Relaxed structures: Fm-3m Al(100) on I-42d CdGeAs2(110)

12 cells of Al(100) on 2 of CdGeAs2(110), with [011] along [1-10]; the film is strained by +0.1% and −0.1% in the plane and +0.1% along its normal. The learned potential PET-MAD placed the film on the substrate, for up to three pairs of terminations. DFT then relaxed up to 6 Å on each side of the interface, with the rest of the substrate held and the rest of the film rigid, and the same atoms of each slab alone.

The interface (Al72As44Cd22Ge22), relaxed in r2SCAN+rVV10:
160
Lattice="5.0494 6.7489 0 -9.0204 6.7489 0 0 0 48" pbc="T T F"
As -4.44 6.119 7.06
As 2.595 6.119 7.06
As -0.196 2.528 7.48
As -2.182 9.277 7.48
Cd -4.831 3.675 7.934
Cd 2.204 3.675 7.934
Ge -2.47 6.912 7.987
Ge 4.565 6.912 7.987
As -0.9 5.865 9.483
Cd -5.416 6.717 9.503
Cd 1.619 6.717 9.503
As -2.886 12.614 9.483
Ge -1.026 3.418 9.592
Ge -3.011 10.167 9.592
As -3.326 2.598 9.78
As -5.312 9.347 9.78
As 0.17 2.644 11.604
As -1.815 9.393 11.604
Cd 0.008 0.012 11.741
Ge 2.498 3.364 11.74
Cd -1.978 6.761 11.741
Ge 0.513 10.113 11.74
As -4.446 5.811 11.822
As 2.589 5.811 11.822
As -5.441 9.183 13.711
As 1.594 9.183 13.711
Cd -0.993 3.374 13.832
Ge -5.503 6.749 13.832
Ge 1.532 6.749 13.832
Cd -2.978 10.123 13.832
As -7.821 6.002 13.953
As -0.786 6.002 13.953
As -4.303 6.002 15.819
As 2.732 6.002 15.819
Ge 0 0 15.939
Cd -4.51 3.374 15.939
Cd 2.525 3.374 15.939
Ge -1.985 6.749 15.939
As 0.062 2.434 16.06
As -1.923 9.183 16.06
As -0.93 5.809 17.926
As -2.916 12.557 17.926
Ge -0.993 3.374 18.047
Cd -5.503 6.749 18.047
Cd 1.532 6.749 18.047
Ge -2.978 10.123 18.047
As -3.31 2.628 18.168
As -5.296 9.377 18.168
As 0.207 2.628 20.033
As -1.778 9.377 20.033
Cd 0 0 20.154
Ge -4.51 3.374 20.154
Ge 2.525 3.374 20.154
Cd -1.985 6.749 20.154
As -4.448 5.809 20.275
As 2.587 5.809 20.275
As -5.441 9.183 22.14
As 1.594 9.183 22.14
Cd -0.993 3.374 22.261
Ge -5.503 6.749 22.261
Ge 1.532 6.749 22.261
Cd -2.978 10.123 22.261
As -7.821 6.002 22.382
As -0.786 6.002 22.382
As 2.759 5.957 24.221
Cd 2.491 3.341 24.346
Cd -4.541 3.405 24.331
As -4.323 6.023 24.272
Ge 0.006 0.019 24.366
Ge -2 6.764 24.361
As 0.034 2.449 24.492
As -1.933 9.199 24.496
As -0.913 5.819 26.328
Cd 1.529 6.806 26.362
As -2.933 12.571 26.371
As -3.311 2.636 26.528
Ge -1.004 3.371 26.508
Cd -5.502 6.77 26.532
Ge -3.04 10.131 26.469
As -5.336 9.39 26.577
As 0.291 2.592 28.498
Cd -1.989 6.678 28.542
As -1.908 9.421 28.542
Cd 4.96 6.635 28.588
Ge 0.579 9.922 28.603
Ge -6.373 10.229 28.623
As -4.469 5.633 28.741
As 2.206 5.963 28.807
Al -0.649 2.885 30.826
Al -2.764 4.577 30.843
Al 2.908 7.298 30.915
Al -7.376 7.831 30.94
Al -1.72 10.625 30.887
Al 1.142 5.099 30.963
Al -5.162 6.261 30.986
Al -3.324 8.373 30.952
Al 0.729 8.964 30.952
Al -5.518 9.942 30.968
Al -3.856 12.268 31.047
Al -1.025 6.74 31.068
Al 1.42 3.068 32.812
Al -4.745 4.201 32.803
Al -0.248 0.852 32.883
Al -2.476 2.541 32.933
Al -0.826 4.745 32.92
Al 3.139 5.3 32.855
Al -7.011 5.887 32.94
Al -3.081 6.444 32.888
Al 0.924 7.023 32.915
Al -1.359 8.718 32.88
Al -3.616 10.334 32.941
Al -5.338 8.141 32.971
Al -0.516 2.789 34.916
Al -2.788 4.473 34.904
Al 1.145 5.043 34.871
Al -5.034 6.159 34.903
Al -1.097 6.739 34.906
Al 2.847 7.293 34.892
Al -7.299 7.866 34.915
Al -3.34 8.421 34.916
Al 0.585 8.988 34.908
Al -5.617 10.107 34.91
Al -1.665 10.671 34.888
Al -3.934 12.358 34.91
Al -0.24 0.826 36.925
Al -2.495 2.513 36.925
Al 1.443 3.075 36.925
Al -4.75 4.2 36.925
Al -0.812 4.763 36.925
Al 3.126 5.325 36.925
Al -7.005 5.887 36.925
Al -3.067 6.45 36.925
Al 0.871 7.012 36.925
Al -5.322 8.137 36.925
Al -1.384 8.699 36.925
Al -3.639 10.387 36.925
Al -0.526 2.794 38.938
Al -2.781 4.481 38.938
Al 1.157 5.043 38.938
Al -5.036 6.168 38.938
Al -1.098 6.731 38.938
Al 2.84 7.293 38.938
Al -7.291 7.855 38.938
Al -3.353 8.418 38.938
Al 0.585 8.98 38.938
Al -5.608 10.105 38.938
Al -1.67 10.667 38.938
Al -3.925 12.355 38.938
Al -0.239 0.824 40.967
Al -2.494 2.511 40.967
Al 1.444 3.073 40.967
Al -4.749 4.198 40.967
Al -0.811 4.761 40.967
Al 3.128 5.323 40.967
Al -7.004 5.885 40.967
Al -3.066 6.448 40.967
Al 0.873 7.01 40.967
Al -5.321 8.135 40.967
Al -1.383 8.697 40.967
Al -3.638 10.385 40.967

The strained slab of Fm-3m Al(100) alone (Al72), relaxed in r2SCAN+rVV10:
72
Lattice="5.0494 6.7489 0 -9.0204 6.7489 0 0 0 24" pbc="T T F"
Al -0.528 2.799 6.948
Al -2.783 4.486 6.948
Al 1.156 5.048 6.948
Al -5.038 6.173 6.948
Al -1.1 6.736 6.948
Al 2.839 7.298 6.948
Al -7.293 7.86 6.948
Al -3.355 8.423 6.948
Al 0.584 8.985 6.948
Al -5.61 10.11 6.948
Al -1.671 10.673 6.948
Al -3.927 12.36 6.948
Al -0.243 0.831 8.977
Al -2.499 2.518 8.977
Al 1.44 3.081 8.977
Al -4.754 4.206 8.977
Al -0.816 4.768 8.977
Al 3.123 5.33 8.977
Al -7.009 5.893 8.977
Al -3.071 6.455 8.977
Al 0.868 7.018 8.977
Al -5.326 8.142 8.977
Al -1.387 8.705 8.977
Al -3.642 10.392 8.977
Al -0.531 2.798 10.989
Al -2.786 4.485 10.989
Al 1.152 5.048 10.989
Al -5.041 6.173 10.989
Al -1.103 6.735 10.989
Al 2.835 7.298 10.989
Al -7.296 7.86 10.989
Al -3.358 8.422 10.989
Al 0.58 8.985 10.989
Al -5.613 10.11 10.989
Al -1.675 10.672 10.989
Al -3.93 12.359 10.989
Al -0.245 0.83 13.01
Al -2.501 2.517 13.01
Al 1.438 3.08 13.01
Al -4.756 4.205 13.01
Al -0.817 4.767 13.01
Al 3.121 5.329 13.01
Al -7.011 5.892 13.01
Al -3.073 6.454 13.01
Al 0.866 7.017 13.01
Al -5.328 8.141 13.01
Al -1.389 8.704 13.01
Al -3.645 10.391 13.01
Al -0.531 2.798 15.023
Al -2.787 4.485 15.023
Al 1.152 5.048 15.023
Al -5.042 6.172 15.023
Al -1.103 6.735 15.023
Al 2.835 7.297 15.023
Al -7.297 7.86 15.023
Al -3.359 8.422 15.023
Al 0.58 8.985 15.023
Al -5.614 10.109 15.023
Al -1.675 10.672 15.023
Al -3.93 12.359 15.023
Al -0.244 0.828 17.052
Al -2.499 2.515 17.052
Al 1.439 3.078 17.052
Al -4.754 4.202 17.052
Al -0.816 4.765 17.052
Al 3.122 5.327 17.052
Al -7.009 5.89 17.052
Al -3.071 6.452 17.052
Al 0.867 7.015 17.052
Al -5.326 8.139 17.052
Al -1.388 8.702 17.052
Al -3.643 10.389 17.052
